Relaxed structures: GaAs0.25Sb0.75/AlAs on In0.28Al0.72As(110)

Each layer is strained to the substrate's lattice, and an alloy is one quasirandom cell.

Bulk GaAs0.25Sb0.75, strained in its (110) plane (4 As, 16 Ga and 12 Sb atoms), relaxed in r2SCAN+rVV10:
32
Lattice="8.1784 0 0 0 11.566 0 0 0 8.68" pbc="T T T"
As 2.025 4.29 1.106
Sb 6.149 4.284 1.098
Ga 3.98 5.73 1.1
Ga 0.106 5.759 1.087
As 2.021 10.112 1.102
Sb 6.149 10.123 1.102
Ga 3.984 11.512 1.09
Ga 0.099 0.027 1.179
As 0.066 1.396 3.234
Sb 4.054 1.396 3.238
Ga 6.243 2.784 3.245
Ga 1.965 2.914 3.16
Sb 0.05 7.225 3.241
Sb 4.033 7.221 3.24
Ga 6.129 8.678 3.241
Ga 2.042 8.855 3.255
Ga 0.114 0.052 5.325
Sb 2.03 4.269 5.415
Sb 6.152 4.282 5.403
Ga 0.022 5.84 5.429
Ga 4.07 5.814 5.416
As 2.023 10.12 5.404
Sb 6.146 10.13 5.405
Ga 3.97 11.547 5.422
Sb 0.051 1.381 7.609
Sb 4.036 1.394 7.615
Ga 6.14 2.869 7.593
Sb 0.048 7.229 7.614
Sb 4.037 7.231 7.613
Ga 6.145 8.712 7.606
Ga 2.025 8.878 7.591
Ga 2.035 3 7.701

Bulk AlAs, strained in its (110) plane (AlAs), relaxed in r2SCAN+rVV10:
{"group": "Imm2", "cell": {"a": 3.961, "b": 4.089, "c": 5.783}, "sites": [["Al", "2a", 0, 0, 0.2521], ["As", "2b", 0, 0.5, 0.4979]]}

A superlattice of the two layers (32 Al, 40 As, 32 Ga and 24 Sb atoms), relaxed in r2SCAN:
128
Lattice="8.1784 0 0 0 11.566 0 0 0 33.2042" pbc="T T T"
Ga 3.995 0.01 0.982
As 2.022 4.304 1.044
Ga 0.091 5.801 1.004
Ga 3.988 5.767 1.038
Ga 0.087 0.088 1.102
Sb 6.148 4.297 1.096
As 2.022 10.144 1.092
Sb 6.15 10.138 1.053
Ga 1.969 2.961 3.122
As 0.07 1.428 3.188
Sb 4.053 1.421 3.176
Ga 6.243 2.819 3.245
Sb 0.055 7.268 3.179
Sb 4.029 7.261 3.19
Ga 6.128 8.729 3.221
Ga 2.045 8.914 3.248
Ga 0.112 0.088 5.285
Ga 3.97 0.02 5.377
Sb 2.028 4.303 5.383
Sb 6.153 4.322 5.392
Ga 0.023 5.883 5.375
Ga 4.068 5.851 5.368
As 2.024 10.16 5.393
Sb 6.146 10.165 5.391
Sb 0.05 1.417 7.572
Sb 4.037 1.436 7.575
Ga 6.142 2.91 7.582
Sb 0.047 7.261 7.575
Sb 4.04 7.267 7.571
Ga 6.146 8.749 7.595
Ga 2.025 8.909 7.571
Ga 2.032 3.038 7.677
Ga 0.102 5.8 9.739
Ga 3.981 5.776 9.744
Ga 3.984 11.558 9.738
Ga 0.095 0.065 9.824
As 2.026 4.337 9.758
Sb 6.147 4.324 9.77
As 2.022 10.156 9.754
Sb 6.146 10.157 9.777
Ga 1.969 2.971 11.82
As 0.072 1.446 11.869
Sb 4.052 1.442 11.89
Ga 6.244 2.826 11.921
Sb 0.057 7.265 11.899
Sb 4.028 7.259 11.889
Ga 6.13 8.712 11.924
Ga 2.045 8.906 11.91
Ga 0.105 0.114 13.954
Ga 3.983 0.032 14.078
Sb 2.025 4.304 14.094
Sb 6.159 4.317 14.083
Ga 4.079 5.842 14.058
Ga 0.015 5.892 14.097
As 2.023 10.178 14.052
Sb 6.153 10.175 14.083
Sb 4.076 7.262 16.248
Ga 2.038 8.874 16.193
Sb 0.016 1.403 16.251
Sb 4.077 1.412 16.299
Ga 6.14 2.969 16.324
Sb 0.017 7.263 16.297
Ga 6.142 8.814 16.33
Ga 2.041 2.99 16.366
As 2.048 4.336 18.414
As 6.131 4.329 18.377
Al 0.004 5.71 18.441
Al 4.086 5.724 18.418
As 2.048 10.098 18.355
As 6.132 10.104 18.419
Al 0.003 11.471 18.431
Al 4.088 11.477 18.459
Al 6.133 2.841 20.346
Al 2.044 8.607 20.328
As 4.09 1.431 20.386
As 8.177 1.429 20.365
Al 2.045 2.832 20.362
As 4.091 7.204 20.378
As 8.177 7.205 20.387
Al 6.134 8.609 20.366
As 2.043 4.31 22.341
As 6.134 4.311 22.33
As 2.044 10.093 22.313
As 6.133 10.097 22.335
Al 0 11.518 22.342
Al 0.001 5.73 22.355
Al 4.087 5.73 22.351
Al 4.088 11.516 22.35
As 0.001 1.419 24.325
As 4.087 1.42 24.325
Al 2.043 2.841 24.321
Al 6.133 2.839 24.311
As 0.001 7.206 24.325
As 4.087 7.206 24.324
Al 2.043 8.63 24.309
Al 6.134 8.626 24.314
As 2.043 4.31 26.302
As 6.134 4.313 26.287
Al 0 5.734 26.3
Al 4.087 5.733 26.303
As 2.043 10.094 26.301
As 6.133 10.099 26.288
Al -0.001 11.518 26.309
Al 4.088 11.516 26.3
As 4.092 1.419 28.276
As 8.174 1.417 28.297
Al 2.044 2.833 28.278
Al 6.133 2.848 28.269
As 4.092 7.206 28.281
As 8.173 7.206 28.274
Al 2.043 8.619 28.285
Al 6.133 8.632 28.264
As 2.046 4.319 30.243
As 6.131 4.32 30.246
Al 0.01 5.726 30.244
As 6.131 10.091 30.247
Al 4.078 11.506 30.25
Al 4.077 5.736 30.261
As 2.046 10.089 30.271
Al 0.009 11.501 30.28
As 0.034 1.434 32.24
As 4.052 1.439 32.194
Al 6.135 2.77 32.164
Al 2.039 2.875 32.23
As 0.037 7.209 32.203
As 4.051 7.206 32.241
Al 6.139 8.545 32.171
Al 2.037 8.662 32.284
